Relaxed structures: amorphous Mo73B27

A learned potential made each cell by melting and quenching, and DFT then relaxed it at 0 K.

A cell of the glass, with its volume free (B26Mo71), relaxed in r2SCAN:
97
Lattice="10.8959 0 0 0 10.8959 0 0 0 10.8959" pbc="T T T"
Mo 7.284 2.889 0.202
B 0.545 9.076 0.178
Mo 2.778 1.383 0.317
Mo 10.867 6.948 0.277
Mo 0.271 0.32 0.672
B 5.152 9.439 0.741
Mo 2.715 9.472 0.843
Mo 6.605 0.328 1.07
Mo 0.875 2.979 1.138
Mo 6.504 5.297 1.133
Mo 9.122 9.655 1.201
B 0.956 5.202 1.276
B 4.257 5.196 1.255
Mo 9.52 4.607 1.404
Mo 4.839 2.826 1.739
Mo 2.549 6.949 1.695
Mo 6.96 8.313 1.712
Mo 9.1 1.778 1.835
B 9.31 7.417 1.911
B 4.594 8.465 2.023
B 2.685 2.499 2.34
Mo 4.253 10.801 2.43
B 6.853 2.249 2.482
B 7.796 3.789 2.53
Mo 0.536 8.814 2.486
Mo 1.748 0.575 2.936
Mo 2.645 4.668 2.906
B 7.909 10.563 3.027
Mo 10.833 6.181 3.081
Mo 4.888 6.553 3.11
Mo 7.795 6.314 3.292
B 2.55 9.414 3.297
Mo 10.17 0.236 3.563
B 4.065 8.651 3.736
Mo 5.94 4.023 3.842
Mo 0.561 2.82 3.914
Mo 9.159 8.606 3.865
Mo 6.161 9.142 3.968
Mo 5.864 0.926 4.198
Mo 8.256 2.076 4.274
Mo 3.635 2.415 4.313
Mo 2.393 7.387 4.316
Mo 9.072 4.5 4.548
B 0.22 7.74 4.846
Mo 1.006 9.853 5.148
Mo 3.631 10.47 5.058
Mo 0.912 5.389 5.312
B 7.454 7.902 5.295
Mo 8.047 10.271 5.443
Mo 3.687 5.245 5.502
B 2.07 3.531 5.565
B 7.218 3.746 5.652
Mo 6.425 5.917 5.672
Mo 9.384 6.718 5.862
Mo 4.745 7.903 5.979
B 8.816 3.008 6.24
Mo 10.042 1.086 6.259
B 4.542 1.529 6.256
Mo 1.996 1.422 6.423
B 3.549 3.034 6.441
Mo 7.015 1.731 6.557
Mo 10.817 3.678 6.812
Mo 1.71 7.26 6.842
Mo 10.414 8.981 7.054
Mo 5.551 10.353 7.085
B 0.766 10.766 7.237
Mo 5.397 3.784 7.26
Mo 8.112 4.803 7.347
Mo 2.975 9.36 7.437
Mo 7.602 7.894 7.656
Mo 2.319 4.218 7.856
Mo 8.216 10.561 7.949
Mo 3.952 6.37 8.07
Mo 10.394 6.394 8.344
B 10.319 0.091 8.393
B 5.17 8.352 8.39
Mo 3.603 1.745 8.491
Mo 8.976 2.452 8.521
B 6.854 3.659 8.964
Mo 6.298 6.087 9.004
Mo 6.286 1.351 9.067
Mo 0.676 1.938 9.086
Mo 1.486 10.356 9.319
Mo 1.939 7.824 9.601
Mo 9.798 8.993 9.554
Mo 4.359 10.309 9.749
Mo 8.663 4.844 9.849
B 2.385 3.212 9.898
Mo 0.298 4.425 9.868
Mo 6.745 9.278 9.878
Mo 4.703 3.81 10.035
Mo 8.726 0.62 10.258
Mo 2.584 5.444 10.5
B 4.916 1.562 10.736
B 9.797 2.739 10.724
Mo 8.173 7.103 10.775
Mo 4.803 7.257 10.886

A cell of the glass, with its volume free (B28Mo75), relaxed in r2SCAN:
103
Lattice="11.1022 0 0 0 11.1022 0 0 0 11.1022" pbc="T T T"
Mo 4.642 0.215 0
Mo 8.733 4.748 0.005
Mo 1.306 2.793 0.158
Mo 5.976 2.936 0.327
Mo 4.447 7.218 0.374
Mo 0.219 5.531 0.67
B 3.632 9.513 0.807
Mo 1.646 10.785 0.766
B 5.023 4.97 1.041
B 6.59 10.89 1.111
Mo 8.384 9.582 1.158
Mo 9.968 3.11 1.412
Mo 2.82 5.089 1.525
Mo 7.299 7.164 1.533
Mo 2.243 7.868 1.651
B 10.68 10.137 1.666
Mo 8.19 1.302 1.846
Mo 3.155 2.131 1.806
Mo 7.161 4.386 2.093
Mo 5.443 9.315 2.052
Mo 10.599 7.956 2.245
Mo 0.111 1.096 2.393
Mo 5.59 1.22 2.491
Mo 5.069 6.635 2.709
B 0.861 6.142 2.768
Mo 3.346 10.794 2.808
Mo 0.894 3.871 2.936
Mo 9.491 5.522 2.986
B 7.026 10.692 3.053
B 8.655 3.197 3.207
Mo 4.948 4.068 3.301
B 8.748 7.673 3.375
Mo 9.212 10.292 3.473
B 2.877 3.478 3.606
B 7.459 6.323 3.629
B 1.259 7.548 3.737
Mo 0.959 9.828 3.673
Mo 2.764 5.835 4.101
Mo 3.464 8.483 4.159
Mo 6.881 8.584 4.184
Mo 1.696 1.43 4.41
Mo 7.448 1.62 4.367
Mo 4.345 1.984 4.66
Mo 10.329 3.118 4.717
Mo 7.845 4.308 4.993
Mo 5.363 10.627 5.026
Mo 0.092 5.687 5.085
Mo 5.735 6.11 5.103
B 2.989 10.7 5.064
Mo 10.238 0.548 5.229
B 5.736 3.8 5.424
B 5.034 8.383 5.555
Mo 10.058 8.878 5.618
Mo 8.424 6.9 5.655
Mo 1.978 3.621 5.763
Mo 1.431 7.809 5.947
Mo 7.846 10.575 6.26
Mo 1.15 10.476 6.374
Mo 3.806 6.763 6.513
Mo 6.261 2.024 6.643
B 11.097 3.897 6.747
Mo 3.404 1.148 6.867
Mo 8.978 2.267 6.924
Mo 4.096 4.15 6.903
B 10.578 6.99 6.984
Mo 0.557 1.765 7.073
Mo 3.506 9.459 7.059
Mo 9.362 5.049 7.218
Mo 6.359 8.418 7.171
Mo 6.428 5.201 7.508
Mo 1.45 5.495 7.746
B 7.644 0.875 8.12
B 2.509 7.602 8.124
Mo 8.85 8.166 8.148
Mo 5.503 10.839 8.231
Mo 9.794 10.813 8.205
Mo 0.579 8.577 8.257
B 7.606 10.093 8.536
Mo 2.408 2.749 8.778
Mo 4.566 6.958 8.877
B 6.962 7.035 8.891
B 3.471 0.395 9.036
Mo 5.167 2.247 8.956
Mo 7.631 3.36 9.002
B 8.197 5.706 9.024
B 9.056 1.631 9.162
Mo 1.142 0.23 9.262
Mo 10.552 6.167 9.289
Mo 10.619 3.315 9.37
Mo 2.969 9.301 9.835
B 1.389 4.659 9.879
B 8.75 9.71 9.997
Mo 3.787 4.681 10.111
Mo 6.436 8.858 10.14
Mo 1.994 6.829 10.2
Mo 7.406 0.53 10.302
Mo 6.393 5.578 10.438
B 2.704 1.172 10.521
Mo 8.699 7.381 10.6
B 8.664 2.422 10.774
B 3.774 2.497 10.75
Mo 10.995 8.857 10.805
Mo 10.143 0.524 10.95

A cell of the glass, with its volume free (B26Mo71), relaxed in r2SCAN:
97
Lattice="10.9048 0 0 0 10.9048 0 0 0 10.9048" pbc="T T T"
Mo 5.067 2.402 0.467
Mo 5.24 8.817 0.568
B 8.994 5.83 0.715
Mo 1.311 3.989 0.94
Mo 6.81 4.466 0.872
Mo 0.682 10.363 0.969
B 5.295 6.42 1.132
Mo 9.098 0.399 1.216
Mo 9.418 3.451 1.297
Mo 10.027 7.88 1.282
B 7.44 2.282 1.649
Mo 7.196 7.455 1.594
Mo 2.668 8.91 1.587
Mo 6.448 0.141 1.686
B 2.981 2.56 1.734
Mo 3.965 4.598 1.727
B 10.531 5.485 1.748
Mo 3.75 0.394 1.809
Mo 1.671 6.617 1.843
Mo 0.853 1.793 2.33
B 0.685 8.667 2.656
B 7.683 3.612 2.862
Mo 8.61 5.671 2.913
Mo 4.233 7.376 2.941
Mo 5.708 2.44 3.15
Mo 6.007 5.304 3.229
B 7.887 10.365 3.347
B 3.086 2.069 3.421
Mo 1.913 4.263 3.456
Mo 10.144 10.249 3.497
Mo 8.461 1.637 3.613
B 3.741 9.538 3.579
Mo 1.789 10.782 3.709
Mo 0.155 6.464 3.832
Mo 8.598 8.215 3.792
Mo 10.255 3.645 3.872
B 3.877 5.414 3.87
Mo 6.037 9.108 3.906
B 6.589 0.414 4.17
B 10.773 1.333 4.362
Mo 1.809 8.403 4.536
Mo 4.331 0.611 4.608
B 7.279 6.591 4.661
Mo 4.279 3.646 5.059
Mo 7.477 4.099 5.108
Mo 1.83 2.18 5.316
Mo 9.263 5.931 5.626
Mo 2.687 6.043 5.579
Mo 8.229 10.465 5.643
Mo 5.346 6.235 5.662
Mo 4.121 8.654 5.742
Mo 10.186 8.488 5.786
Mo 6.583 1.945 5.969
Mo 9.57 2.145 6.145
Mo 0.528 4.465 6.082
B 0.599 6.736 6.125
Mo 0.242 10.874 6.207
Mo 7.435 8.01 6.515
Mo 5.745 10.541 6.603
B 5.809 4.061 6.712
Mo 2.782 10.742 6.795
B 2.665 3.917 6.91
Mo 4.163 2.206 7.267
B 3.537 7.161 7.252
Mo 1.596 8.399 7.351
Mo 7.282 5.589 7.604
Mo 1.264 2.245 7.9
Mo 7.971 0.972 8.038
Mo 9.938 3.774 8.009
Mo 4.408 5.298 8.039
Mo 10.069 6.654 7.972
B 10.195 0.989 8.137
Mo 9.505 9.453 8.147
B 7.15 9.717 8.105
Mo 1.695 5.756 8.172
Mo 5.244 8.148 8.35
B 3.044 0.747 8.749
B 2.989 7.481 8.866
Mo 6.039 3.27 8.966
Mo 0.913 10.658 9.07
Mo 5.349 0.061 9.318
B 4.164 1.91 9.446
Mo 2.995 3.791 9.57
B 9.531 0.278 9.754
Mo 8.458 4.504 9.78
Mo 8.63 7.378 9.875
Mo 0.873 8.038 9.949
Mo 3.214 9.483 9.889
Mo 6.197 6.384 9.955
Mo 10.653 2.208 10.226
Mo 7.62 9.801 10.306
Mo 7.676 1.808 10.415
Mo 0.013 5.501 10.367
B 9.943 9.5 10.447
B 4.845 4.629 10.458
Mo 2.302 1.443 10.743
Mo 3.332 6.429 10.737

A cell of the glass, with its volume free (B28Mo75), relaxed in r2SCAN:
103
Lattice="11.108 0 0 0 11.108 0 0 0 11.108" pbc="T T T"
Mo 1.109 8.233 0.413
Mo 10.013 10.074 0.404
Mo 3.107 1.744 0.478
B 0.071 6.068 0.646
B 10.203 1.482 0.702
Mo 5.406 10.97 0.659
B 9.429 3.166 0.797
Mo 7.695 7.358 0.77
B 3.336 7.815 0.935
Mo 0.662 3.592 0.959
Mo 7.915 0.99 1.172
Mo 5.077 5.754 1.294
Mo 5.475 2.591 1.617
Mo 7.518 4.235 1.607
Mo 2.162 5.933 1.552
Mo 2.873 10.21 1.807
Mo 10.097 7.639 1.941
B 0.403 9.556 2.083
B 4.017 1.076 2.337
Mo 9.938 5.184 2.426
Mo 4.988 8.505 2.363
Mo 7.783 9.367 2.565
Mo 10.044 0.11 2.79
Mo 9.936 2.605 2.834
Mo 1.784 1.716 2.883
Mo 3.185 3.938 2.868
Mo 1.907 8.011 3.008
Mo 6.832 6.643 3.126
Mo 5.684 10.978 3.239
B 0.818 3.667 3.518
B 3.355 0.298 3.692
Mo 7.552 1.745 3.713
B 8.314 3.919 3.749
Mo 5.893 4.306 3.848
Mo 1.244 10.547 3.923
Mo 4.071 6.61 4.02
B 10.967 6.722 3.963
Mo 10.502 8.9 4.29
Mo 4.47 2.116 4.44
Mo 1.716 5.487 4.562
Mo 8.683 7.302 4.664
B 7.929 5.24 4.8
Mo 10.329 4.609 4.947
Mo 8.223 10.359 4.913
Mo 3.628 9.684 4.962
B 3.979 4.544 5.073
B 10.421 10.941 5.071
B 2.461 0.89 5.172
Mo 0.053 1.83 5.179
Mo 6.099 8.653 5.171
Mo 1.495 7.874 5.557
Mo 2.271 3.108 5.72
Mo 7.463 3.354 5.817
Mo 6.022 0.483 5.913
B 8.258 1.291 5.919
Mo 5.984 5.939 6.048
B 4.089 7.652 5.967
Mo 1.123 10.44 6.511
B 7.509 7.65 6.697
Mo 5.078 3.45 6.859
Mo 3.179 5.823 6.898
Mo 8.951 5.808 6.879
B 4.891 9.876 6.864
Mo 9.679 8.46 7.006
Mo 9.664 0.005 7.142
Mo 3.6 0.892 7.155
Mo 0.498 4.256 7.278
Mo 9.457 2.699 7.385
Mo 7.302 9.748 7.555
Mo 0.671 6.887 7.716
Mo 2.939 8.876 7.754
Mo 5.265 7.729 7.876
Mo 7.063 1.552 8.007
Mo 0.844 1.547 8.133
Mo 2.96 3.55 8.381
Mo 7.648 4.377 8.45
B 10.141 5.232 8.726
B 2.294 10.948 8.674
Mo 7.702 7.154 8.983
B 9.185 9.517 9.016
Mo 0.328 9.826 9.004
Mo 5.067 10.612 9.046
Mo 5.284 5.271 9.11
B 6.37 8.893 9.216
B 2.845 1.424 9.307
B 1.505 8.022 9.365
Mo 9.226 0.685 9.657
Mo 5.046 2.194 9.716
Mo 10.434 3.118 9.785
Mo 1.058 5.288 9.914
Mo 3.217 6.731 9.903
Mo 10.19 7.539 9.914
B 6.866 0.702 10.147
B 1.622 2.83 10.056
Mo 3.045 9.593 10.397
Mo 7.607 2.851 10.454
B 6.972 5.403 10.65
Mo 7.622 9.698 10.653
Mo 0.973 0.673 10.759
Mo 5.33 7.986 10.796
Mo 9.271 5.281 10.851
B 5.751 4.089 11.016
Mo 3.428 4.188 11.022

A cell of the glass, with its volume free (B26Mo71), relaxed in r2SCAN:
97
Lattice="10.9051 0 0 0 10.9051 0 0 0 10.9051" pbc="T T T"
Mo 9.304 9.883 0.069
Mo 0.545 3.235 0.542
B 9.919 1.25 0.648
Mo 3.668 4.223 0.61
B 9.468 7.463 0.749
Mo 1.139 0.279 0.972
Mo 8.507 3.236 1.033
Mo 5.562 6.874 1.03
Mo 5.637 2.11 1.053
Mo 0.352 6.092 1.138
Mo 2.747 8.204 1.192
Mo 0.259 8.654 1.617
Mo 6.481 10.008 1.614
Mo 3.699 10.726 1.928
B 10.089 10.69 1.882
Mo 8.291 5.987 1.979
B 10.281 4.29 2.052
B 4.77 8.651 2.132
Mo 8.236 0.786 2.237
Mo 2.796 2.259 2.251
Mo 6.024 4.356 2.466
Mo 8.613 8.737 2.604
Mo 10.72 1.981 2.715
B 3.763 4.371 2.802
Mo 3.728 6.614 2.921
B 1.588 6.945 2.897
B 7.569 2.771 3.053
Mo 1.504 4.541 3.099
B 1.634 0.546 3.256
Mo 5.76 1.399 3.442
Mo 6.392 7.568 3.501
Mo 1.944 9.118 3.693
Mo 10.544 7.243 3.804
Mo 9.27 4.357 3.952
B 7.179 5.446 4.008
Mo 10.484 10.415 3.983
Mo 5.053 9.69 4.146
B 8.424 6.644 4.321
Mo 3.903 3.021 4.623
Mo 4.91 5.318 4.747
Mo 3.269 0.545 4.799
Mo 8.562 1.466 4.757
B 0.348 4.562 5.104
B 4.766 7.562 5.103
Mo 1.054 2.037 5.161
Mo 6.973 3.468 5.178
B 2.036 4.095 5.229
Mo 1.949 6.416 5.229
Mo 8.486 8.821 5.387
B 1.239 10.506 5.457
Mo 5.842 1.082 5.92
Mo 3.076 8.925 5.91
Mo 6.88 6.413 6.045
Mo 10 6.186 6.15
Mo 0.223 8.593 6.178
Mo 9.768 3.223 6.405
B 3.291 4.511 6.357
B 7.733 10.813 6.477
Mo 6.099 8.934 6.583
Mo 10.189 0.287 6.673
B 4.171 10.779 6.834
Mo 4.023 6.597 7.004
Mo 5.424 3.965 7.113
Mo 3.274 2.198 7.201
Mo 1.152 4.33 7.256
B 0.743 2.05 7.545
Mo 1.901 10.874 7.525
Mo 7.868 1.881 7.717
Mo 7.87 4.629 7.887
Mo 8.351 7.235 7.97
Mo 1.598 7.268 8.039
B 10.096 5.44 8.275
Mo 4.016 8.98 8.302
B 0.137 9.57 8.321
Mo 8.57 9.853 8.342
Mo 5.932 0.114 8.359
Mo 3.539 4.57 8.707
Mo 5.824 6.735 8.841
B 6.479 8.861 8.85
Mo 10.051 3.109 9.078
Mo 10.83 0.707 9.447
Mo 5.493 2.548 9.371
Mo 2.013 2.48 9.466
Mo 10.367 7.742 9.515
B 7.859 3.341 9.719
Mo 1.048 5.171 9.744
Mo 1.855 9.495 9.985
Mo 3.61 0.61 10.085
Mo 3.51 6.669 10.116
B 7.053 9.978 10.164
Mo 7.903 1.162 10.331
Mo 9.135 5.384 10.364
B 1.403 7.334 10.448
B 5.838 0.39 10.621
Mo 6.36 4.825 10.599
Mo 7.558 7.819 10.598
Mo 4.905 9.194 10.603

A cell of the glass, with its volume free (B28Mo75), relaxed in r2SCAN:
103
Lattice="11.1115 0 0 0 11.1115 0 0 0 11.1115" pbc="T T T"
Mo 0.874 0.579 0.043
Mo 9.745 4.309 0.135
Mo 5.754 7.678 0.3
Mo 9.116 10.014 0.277
Mo 6.14 2.209 0.723
Mo 2.641 5.715 0.721
B 10.637 8.18 0.712
B 0.386 5.652 0.787
Mo 9.026 1.459 0.897
B 1.953 9.723 0.94
Mo 6.323 10.556 1.046
Mo 3.34 1.549 1.312
B 7.54 6.203 1.385
B 2.777 3.697 1.839
Mo 5.36 5.615 1.842
Mo 7.651 3.926 1.865
B 9.489 8.548 1.947
Mo 4.132 9.483 1.946
Mo 0.592 2.177 2.034
B 3.708 7.296 1.969
Mo 1.368 7.778 2.017
Mo 11.101 10.192 2.036
Mo 9.755 6.316 2.249
Mo 7.349 8.301 2.302
Mo 0.725 4.649 2.604
Mo 7.068 1.282 2.944
Mo 4.96 3.349 2.885
Mo 2.227 11.009 2.988
Mo 8.679 10.479 3.174
Mo 9.452 2.886 3.324
B 6.081 10.111 3.394
Mo 3.03 5.618 3.504
Mo 4.632 0.815 3.709
Mo 7.617 5.796 3.727
Mo 5.112 7.534 3.843
B 2.856 8.006 3.84
Mo 2.531 2.767 4.034
Mo 9.83 8.194 4.16
B 0.323 3.153 4.269
Mo 0.004 0.918 4.554
B 8.773 1.114 4.584
Mo 0.891 6.726 4.584
Mo 7.211 3.077 4.725
Mo 1.211 9.392 4.717
B 1.277 4.531 4.832
Mo 10.011 4.866 4.948
Mo 7.161 8.769 4.948
Mo 5.14 5.108 4.979
Mo 4.131 9.684 5.019
Mo 6.808 0.32 5.444
B 6.638 6.703 5.438
Mo 4.608 2.622 5.826
Mo 2.399 0.771 5.867
Mo 9.42 10.361 5.988
Mo 2.986 4.853 6.329
Mo 2.791 7.476 6.329
Mo 0.835 2.998 6.444
B 0.589 10.544 6.411
Mo 9.157 2.189 6.484
Mo 7.533 4.909 6.524
Mo 8.565 7.364 6.557
B 10.983 0.937 6.956
B 9.803 4.332 7.056
Mo 5.3 7.119 7.062
Mo 0.02 8.347 7.063
Mo 0.551 5.745 7.207
B 4.436 9.12 7.159
Mo 4.411 0.21 7.443
Mo 6.822 9.695 7.397
B 8.197 0.381 7.614
Mo 6.42 1.965 7.555
Mo 2.323 9.723 7.746
B 11.033 10.428 8.004
Mo 3.518 2.875 8.27
B 1.639 4.058 8.315
Mo 5.419 4.709 8.383
B 1.705 7.534 8.407
Mo 1.571 1.094 8.542
Mo 8.194 3.636 8.68
Mo 9.409 6.012 8.717
Mo 9.077 9.324 8.681
Mo 10.714 3.38 8.86
Mo 7.067 7.306 8.891
Mo 2.939 5.724 8.967
Mo 9.954 0.898 9.182
Mo 5.113 9.294 9.331
B 4.809 7.018 9.376
Mo 7.4 0.483 9.723
B 6.32 2.924 9.728
Mo 4.912 1.126 9.82
Mo 0.48 9.286 10.041
Mo 0.399 6.701 10.085
B 2.808 1.83 10.283
B 7.284 9.251 10.282
Mo 3.091 10.584 10.302
Mo 6.918 5.051 10.635
B 4.68 5.823 10.607
Mo 3.015 8.011 10.7
B 7.878 2.959 10.772
Mo 1.496 3.599 10.777
B 10.702 2.355 10.926
Mo 4.223 3.697 10.947
Mo 8.682 7.357 10.98
